Relaxed point defects in WTcIr2 (Cmcm)

Each is one defect in a periodic cell, named by the atoms that it adds and removes. Nearby atoms may have rearranged, and its site needn't be the most stable one. Unless it was free, the lattice is the bulk crystal's, which may come from another functional.

One W vacancy (Ir24Tc12W11), relaxed in r2SCAN:
47
Lattice="-5.4763 0 -8.7837 2.7381 -4.806 -8.7837 -5.4763 0 17.5674" pbc="T T T"
Ir -4.083 -3.974 -12.113
Ir -1.387 -3.97 -12.104
Tc -2.733 -3.205 -9.886
Ir -4.095 -3.992 -7.687
Ir -1.382 -3.983 -7.688
Ir 1.38 -4.025 -7.687
Tc -5.476 -1.605 -7.686
W -2.735 -1.621 -7.678
W -5.475 -3.224 -5.51
Tc -2.735 -3.204 -5.494
W 0.007 -3.192 -5.502
Ir -4.12 -0.834 -5.48
Ir -6.87 -3.974 -3.259
Ir -4.1 -3.979 -3.289
Ir -1.377 -3.979 -3.299
Tc -5.488 -1.585 -3.275
W -2.738 -1.6 -3.294
Tc 0.011 -1.585 -3.313
W -5.483 -3.192 -1.085
Tc -2.741 -3.204 -1.093
W -0.001 -3.224 -1.078
Ir -6.853 -0.838 -1.119
Ir -4.11 -0.81 -1.104
Ir -1.356 -0.834 -1.108
Ir -6.856 -4.025 1.099
Ir -4.094 -3.983 1.101
Ir -1.381 -3.992 1.1
Tc -5.513 -1.586 1.099
W -2.742 -1.621 1.09
Tc -8.215 -3.125 3.232
W -5.486 -3.194 3.275
Tc -2.744 -3.205 3.298
Ir -6.853 -0.842 3.306
Ir -4.112 -0.816 3.288
Ir -1.356 -0.837 3.295
Ir -4.089 -3.97 5.516
W -8.214 -1.603 5.528
Tc -5.476 -1.573 5.49
W -2.739 -1.603 5.451
W -5.467 -3.194 7.704
Tc -2.738 -3.125 7.748
Ir -9.597 -0.837 7.684
Ir -6.841 -0.816 7.692
Ir -4.1 -0.842 7.674
Tc -5.439 -1.586 9.881
Ir -6.842 -0.81 12.083
Ir -4.099 -0.838 12.098

One Tc vacancy (Ir24Tc11W12), relaxed in r2SCAN:
47
Lattice="-5.4763 0 -8.7837 2.7381 -4.806 -8.7837 -5.4763 0 17.5674" pbc="T T T"
Ir -4.109 -3.984 -12.053
Ir -1.379 -3.979 -12.065
Tc -2.751 -3.208 -9.877
Ir -4.094 -4.008 -7.684
Ir -1.375 -3.979 -7.683
Ir 1.383 -3.988 -7.686
W -2.77 -1.598 -7.681
Tc -2.751 -3.208 -5.501
W -0.004 -3.193 -5.486
W -5.476 -3.142 -5.522
Ir -4.122 -0.823 -5.48
Ir -6.843 -3.984 -3.318
Ir -4.105 -3.979 -3.306
Ir -1.372 -3.979 -3.282
Tc -5.471 -1.598 -3.291
W -2.738 -1.595 -3.294
Tc -0.005 -1.598 -3.297
W -5.473 -3.193 -1.102
Tc -2.725 -3.208 -1.087
W 0 -3.142 -1.065
Ir -6.843 -0.832 -1.099
Ir -4.121 -0.817 -1.093
Ir -1.355 -0.823 -1.108
Ir -6.86 -3.988 1.098
Ir -4.101 -3.979 1.096
Ir -1.382 -4.008 1.097
W -8.214 -1.611 1.098
Tc -5.469 -1.602 1.101
W -2.706 -1.598 1.094
Tc -8.216 -3.231 3.284
W -5.475 -3.193 3.286
Tc -2.725 -3.208 3.289
Ir -6.841 -0.83 3.303
Ir -4.121 -0.816 3.298
Ir -1.354 -0.827 3.301
Ir -4.097 -3.979 5.478
W -8.22 -1.603 5.503
Tc -5.476 -1.591 5.49
W -2.732 -1.603 5.477
W -5.478 -3.193 7.694
Tc -2.737 -3.231 7.695
Ir -9.598 -0.827 7.679
Ir -6.831 -0.816 7.681
Ir -4.111 -0.83 7.677
Tc -5.484 -1.602 9.879
Ir -6.831 -0.817 12.072
Ir -4.109 -0.832 12.079

One Ir vacancy (Ir23Tc12W12), relaxed in r2SCAN:
47
Lattice="-5.4763 0 -8.7837 2.7381 -4.806 -8.7837 -5.4763 0 17.5674" pbc="T T T"
Ir -4.088 -3.979 -12.085
Ir -1.373 -3.994 -12.066
Tc -2.735 -3.209 -9.883
Ir -4.094 -3.984 -7.685
Ir -1.386 -3.991 -7.683
Ir 1.39 -3.981 -7.687
Tc -5.466 -1.576 -7.688
W -2.76 -1.588 -7.687
W -5.477 -3.2 -5.49
Tc -2.734 -3.212 -5.484
W -0.005 -3.197 -5.489
Ir -4.118 -0.788 -5.497
Ir -6.851 -3.994 -3.303
Ir -4.102 -3.983 -3.295
Ir -1.376 -3.989 -3.293
Tc -5.468 -1.601 -3.288
W -2.741 -1.604 -3.291
Tc 0.008 -1.596 -3.297
W -5.483 -3.223 -1.093
Tc -2.741 -3.211 -1.101
W 0.002 -3.202 -1.1
Ir -6.835 -0.826 -1.109
Ir -4.118 -0.821 -1.094
Ir -1.353 -0.813 -1.089
Ir -4.098 -3.99 1.099
Ir -1.364 -3.983 1.097
W -8.225 -1.616 1.094
Tc -5.492 -1.619 1.101
W -2.747 -1.612 1.101
Tc -8.194 -3.241 3.269
W -5.481 -3.223 3.292
Tc -2.738 -3.207 3.293
Ir -6.836 -0.829 3.298
Ir -4.117 -0.823 3.301
Ir -1.353 -0.813 3.279
Ir -4.093 -3.977 5.496
W -8.217 -1.611 5.482
Tc -5.476 -1.606 5.487
W -2.732 -1.614 5.495
W -5.482 -3.196 7.69
Tc -2.719 -3.239 7.712
Ir -9.593 -0.788 7.693
Ir -6.845 -0.811 7.694
Ir -4.12 -0.818 7.68
Tc -5.477 -1.596 9.881
Ir -6.845 -0.811 12.08
Ir -4.118 -0.817 12.076
